Relaxed structures from a DFT study of gaseous HfHCl; name: chlorohydridohafnium

They can include metastable forms and fragments. An ion may have rearranged or come apart. Learned potentials proposed many of the starting structures.

The neutral form of HfHCl (1 Cl, 1 H and 1 Hf atoms, singlet), relaxed in ωB97X-D3(BJ):
3
pbc="F F F"
Hf 0.124 0.482 0.249
H -1.601 0.311 0.894
Cl 1.477 -0.793 -1.143

The cation of HfHCl (1 Cl, 1 H and 1 Hf atoms, charge +1, doublet), relaxed in ωB97X-D3(BJ):
3
pbc="F F F"
Hf 0.316 0.708 0.334
H -1.361 0.196 0.682
Cl 1.045 -0.904 -1.017

The anion of HfHCl (1 Cl, 1 H and 1 Hf atoms, charge -1, doublet), relaxed in ωB97X-D3(BJ):
3
pbc="F F F"
Hf -0.162 -0.023 0.03
H -1.893 0.042 0.944
Cl 2.055 -0.018 -0.974
